Relaxed point defects in SrMg16Al12 (I-43m)

Each is one defect in a periodic cell, named by the atoms that it adds and removes. Nearby atoms may have rearranged, and its site needn't be the most stable one. Unless it was free, the lattice is the bulk crystal's, which may come from another functional.

One interstitial H atom (Al24HMg32Sr2), relaxed in r2SCAN with the lattice free:
59
Lattice="-10.55 -0.0131 0.0008 -0.0131 -10.5681 -0.0131 -0.0008 0.0131 10.5551" pbc="T T T"
Mg -3.782 -6.786 0.41
Mg -6.78 -3.799 0.404
Al -9.603 -3.005 0.906
Al -2.957 -9.581 0.97
Al -0.985 -7.598 0.961
Al -7.609 -1.009 1.009
Mg -5.694 -9.067 1.5
Mg -9.053 -5.704 1.489
Mg -1.5 -4.873 1.49
Mg -4.871 -1.505 1.488
Mg -8.651 -8.635 1.884
Mg -1.943 -1.945 1.891
Al -6.251 -6.253 2.313
Al -4.293 -4.306 2.31
Al -0.979 -9.583 2.946
Al -9.623 -1.055 2.91
Mg -3.353 -7.207 3.349
Mg -7.189 -3.357 3.348
Mg -3.774 -10.153 3.762
Mg -0.412 -6.768 3.771
Mg -10.129 -3.787 3.768
Mg -6.735 -0.415 3.792
H -8.712 -0.232 4.24
Al -6.25 -8.236 4.296
Al -8.236 -6.221 4.297
Al -2.309 -4.313 4.298
Al -4.284 -2.323 4.278
Mg -1.506 -1.512 4.845
Mg -9.031 -8.963 4.901
Sr -5.269 -5.277 5.279
Mg -1.493 -9.069 5.678
Mg -9.078 -1.51 5.707
Al -4.296 -8.244 6.249
Al -6.262 -2.299 6.227
Al -2.323 -6.269 6.258
Al -8.231 -4.294 6.265
Mg -6.778 -10.14 6.785
Mg -10.147 -6.776 6.787
Mg -0.419 -3.786 6.759
Mg -3.782 -0.412 6.768
Mg -7.198 -7.19 7.199
Mg -3.347 -3.356 7.201
Al -9.585 -9.598 7.592
Al -0.98 -0.972 7.577
Al -4.3 -6.263 8.237
Al -6.256 -4.293 8.233
Mg -1.935 -8.628 8.618
Mg -8.641 -1.931 8.633
Mg -5.696 -1.498 9.05
Mg -4.87 -9.065 9.05
Mg -1.505 -5.69 9.052
Mg -9.058 -4.873 9.053
Al -1.008 -2.953 9.528
Al -7.599 -9.603 9.587
Al -9.571 -7.61 9.574
Al -2.969 -0.965 9.576
Mg -6.777 -6.787 10.142
Mg -3.786 -3.777 10.134
Sr -0.005 0.007 10.554
